Relaxed structures: P63/mcm Zr5Al3C(10-10) on Fm-3m Cu(100)

2 cells of Zr5Al3C(10-10) on 15 of Cu(100), with [0001] along [01-3]; the film is strained by +2.0% and +0.5% in the plane and −0.7% along its normal. The learned potential PET-MAD placed the film on the substrate, for up to three pairs of terminations. DFT then relaxed up to 6 Å on each side of the interface, with the rest of the substrate held and the rest of the film rigid, and the same atoms of each slab alone.

The interface (24 Al, 8 C, 105 Cu and 40 Zr atoms), relaxed in r2SCAN+rVV10:
177
Lattice="2.5239 5.0479 0 -15.1436 7.5718 0 0 0 38.4" pbc="T T F"
Cu -2.524 2.523 6.72
Cu 0 2.523 6.72
Cu -7.572 5.047 6.72
Cu -5.048 5.047 6.72
Cu -2.524 5.047 6.72
Cu 0 5.047 6.72
Cu 2.524 5.047 6.72
Cu -12.62 7.571 6.72
Cu -10.096 7.571 6.72
Cu -7.572 7.571 6.72
Cu -5.048 7.571 6.72
Cu -2.524 7.571 6.72
Cu -12.62 10.095 6.72
Cu -10.096 10.095 6.72
Cu -7.572 10.095 6.72
Cu -1.263 1.261 8.438
Cu -6.311 3.784 8.438
Cu -3.787 3.785 8.438
Cu -1.263 3.784 8.438
Cu 1.261 3.784 8.438
Cu -11.358 6.308 8.438
Cu -8.834 6.308 8.438
Cu -6.31 6.308 8.438
Cu -3.787 6.308 8.438
Cu -1.263 6.308 8.438
Cu -13.882 8.832 8.438
Cu -11.358 8.832 8.438
Cu -8.834 8.832 8.438
Cu -6.311 8.832 8.438
Cu -11.358 11.356 8.438
Cu 0.001 0.001 10.216
Cu -5.047 2.525 10.216
Cu -2.523 2.525 10.216
Cu 0.001 2.525 10.216
Cu -10.095 5.049 10.216
Cu -7.571 5.049 10.216
Cu -5.047 5.049 10.216
Cu -2.523 5.049 10.216
Cu 0.001 5.049 10.216
Cu -12.619 7.573 10.216
Cu -10.095 7.573 10.216
Cu -7.571 7.573 10.216
Cu -5.047 7.573 10.216
Cu -12.619 10.097 10.216
Cu -10.095 10.097 10.216
Cu -1.262 1.262 11.97
Cu -6.31 3.786 11.97
Cu -3.786 3.786 11.97
Cu -1.262 3.786 11.97
Cu 1.262 3.786 11.97
Cu -11.358 6.31 11.97
Cu -8.834 6.31 11.97
Cu -6.31 6.31 11.97
Cu -3.786 6.31 11.97
Cu -1.262 6.31 11.97
Cu -13.882 8.834 11.97
Cu -11.358 8.834 11.97
Cu -8.834 8.834 11.97
Cu -6.31 8.834 11.97
Cu -11.358 11.358 11.97
Cu -5.028 2.555 13.722
Cu -7.563 5.038 13.699
Cu -5.039 5.074 13.717
Cu -7.581 7.545 13.718
Cu -5.057 7.582 13.699
Cu -7.591 10.064 13.722
Cu 0 0.001 13.753
Cu 0.013 2.547 13.789
Cu -2.482 2.562 13.765
Cu -2.51 5.085 13.75
Cu 0.028 5.088 13.759
Cu -12.648 7.533 13.759
Cu -10.109 7.535 13.75
Cu -12.633 10.073 13.789
Cu -10.137 10.057 13.765
Cu -6.306 3.823 15.451
Cu -3.793 3.88 15.49
Cu -1.219 3.901 15.543
Cu -11.385 6.202 15.485
Cu -8.793 6.197 15.463
Cu -6.31 6.309 15.5
Cu -3.827 6.421 15.461
Cu -1.234 6.417 15.486
Cu -11.4 8.72 15.543
Cu -8.827 8.739 15.491
Cu -6.314 8.795 15.453
Cu -1.229 1.303 15.604
Cu 1.301 3.858 15.567
Cu -13.92 8.764 15.568
Cu -11.389 11.319 15.602
Cu -2.543 2.693 17.211
Cu -2.547 5.316 17.151
Cu -10.074 7.302 17.151
Cu -10.075 9.931 17.21
Cu -5.109 2.738 17.31
Cu 0.093 2.748 17.32
Cu -7.424 4.952 17.291
Cu -4.999 5.128 17.335
Cu -7.619 7.489 17.335
Cu -5.195 7.662 17.289
Cu -12.71 9.877 17.319
Cu -7.512 9.879 17.315
Cu 0.001 0.001 17.505
Cu -0.07 5.206 17.479
Cu -12.55 7.418 17.477
Al -1.088 1.66 18.984
Al -8.598 6 19.014
Al -4.019 6.62 19.013
Al -11.529 10.963 18.985
Zr -2.373 4.23 19.465
Zr -10.232 8.397 19.462
Zr -11.327 5.79 19.599
Zr -1.29 6.84 19.597
Zr -6.118 4.575 20.105
Zr -6.497 8.051 20.104
Zr 1.043 4.138 20.166
Zr -13.657 8.488 20.165
C -7.569 3.79 21.712
C -6.306 6.314 21.677
C 0.004 0.004 21.751
Zr -1.064 2.063 21.783
Al -3.923 3.606 21.795
Al -1.11 5.168 21.843
Zr -8.617 5.896 21.777
Zr -3.996 6.733 21.777
Al -11.501 7.463 21.841
Al -8.69 9.023 21.797
C -13.877 10.1 21.77
Zr -11.548 10.565 21.783
Zr -6.117 4.655 23.334
Zr -6.495 7.974 23.335
Zr 1.083 4.186 23.387
Zr -13.694 8.444 23.386
Zr -3.779 1.898 24.07
Zr -11.351 5.684 24.07
Zr -2.523 4.423 24.217
Zr -10.095 8.209 24.217
Al -0.922 1.984 24.636
Al -8.493 5.77 24.636
Al -4.116 6.858 24.635
Al -11.688 10.644 24.635
Al -4.713 3.871 26.034
Al -0.333 4.965 26.039
Al -12.285 7.656 26.034
Al -7.905 8.75 26.039
Zr -6.303 6.314 26.454
Zr -13.875 10.1 26.454
Zr 0.002 0.005 26.601
Zr -7.57 3.791 26.601
Zr -2.318 2.754 27.284
Zr -2.727 6.087 27.284
Zr -9.889 6.54 27.284
Zr -10.299 9.873 27.284
Al -0.07 1.753 28.894
C -3.782 1.894 28.864
Zr -4.852 3.983 28.898
C -2.52 4.422 28.872
Zr -0.188 4.855 28.902
Al -7.642 5.539 28.894
C -11.353 5.68 28.864
Al -4.97 7.087 28.892
Zr -12.424 7.769 28.898
C -10.091 8.208 28.872
Zr -7.76 8.641 28.902
Al -12.541 10.873 28.892
Zr -2.317 2.756 30.439
Zr -2.727 6.096 30.44
Zr -9.889 6.542 30.439
Zr -10.299 9.881 30.44
Zr 0 0.001 31.109
Zr -7.572 3.786 31.109
Zr -6.301 6.322 31.313
Zr -13.873 10.107 31.313
Al -4.705 3.886 31.734
Al -0.343 4.957 31.734
Al -12.277 7.672 31.734
Al -7.915 8.743 31.734

The strained slab of P63/mcm Zr5Al3C(10-10) alone (24 Al, 8 C and 40 Zr atoms), relaxed in r2SCAN+rVV10:
72
Lattice="2.5239 5.0479 0 -15.1436 7.5718 0 0 0 25.92" pbc="T T F"
Al -0.945 1.987 6.529
Al -8.517 5.773 6.529
Al -4.093 6.858 6.529
Al -11.666 10.644 6.529
Zr -2.519 4.423 6.897
Zr -10.089 8.209 6.897
Zr -3.781 1.9 7.204
Zr -11.354 5.686 7.204
Zr 1.063 4.2 7.827
Zr -6.102 4.647 7.826
Zr -6.508 7.986 7.826
Zr -13.674 8.433 7.826
C 0.005 0.007 9.391
Zr -1.056 2.076 9.394
C 1.267 2.531 9.386
Al -3.858 3.678 9.392
C -7.567 3.793 9.391
Al -1.18 5.17 9.393
Zr -8.628 5.862 9.394
C -6.305 6.317 9.386
Zr -3.982 6.772 9.394
Al -11.43 7.464 9.392
Al -8.751 8.956 9.393
Zr -11.554 10.558 9.394
Zr 1.066 4.188 11.003
Zr -6.104 4.66 11.003
Zr -6.506 7.973 11.003
Zr -13.676 8.446 11.003
Zr -3.778 1.9 11.695
Zr -11.35 5.686 11.695
Zr -2.522 4.425 11.842
Zr -10.094 8.211 11.842
Al -0.921 1.986 12.261
Al -8.492 5.772 12.261
Al -4.115 6.86 12.261
Al -11.687 10.646 12.261
Al -4.712 3.873 13.659
Al -0.332 4.966 13.664
Al -12.284 7.659 13.659
Al -7.904 8.752 13.664
Zr -6.302 6.316 14.079
Zr -13.873 10.102 14.079
Zr 0.003 0.008 14.226
Zr -7.569 3.793 14.226
Zr -2.317 2.756 14.909
Zr -2.726 6.089 14.91
Zr -9.888 6.542 14.909
Zr -10.298 9.875 14.91
Al -0.069 1.755 16.519
C -3.781 1.896 16.489
Zr -4.851 3.985 16.523
C -2.519 4.424 16.497
Zr -0.187 4.857 16.527
Al -7.641 5.541 16.519
C -11.352 5.682 16.489
Al -4.969 7.089 16.517
Zr -12.423 7.771 16.523
C -10.09 8.21 16.497
Zr -7.759 8.643 16.527
Al -12.54 10.875 16.517
Zr -2.316 2.758 18.065
Zr -2.726 6.098 18.065
Zr -9.888 6.544 18.065
Zr -10.297 9.883 18.065
Zr 0.001 0.003 18.734
Zr -7.571 3.788 18.734
Zr -6.3 6.324 18.939
Zr -13.871 10.11 18.939
Al -4.704 3.888 19.36
Al -0.342 4.959 19.36
Al -12.276 7.674 19.36
Al -7.914 8.745 19.36
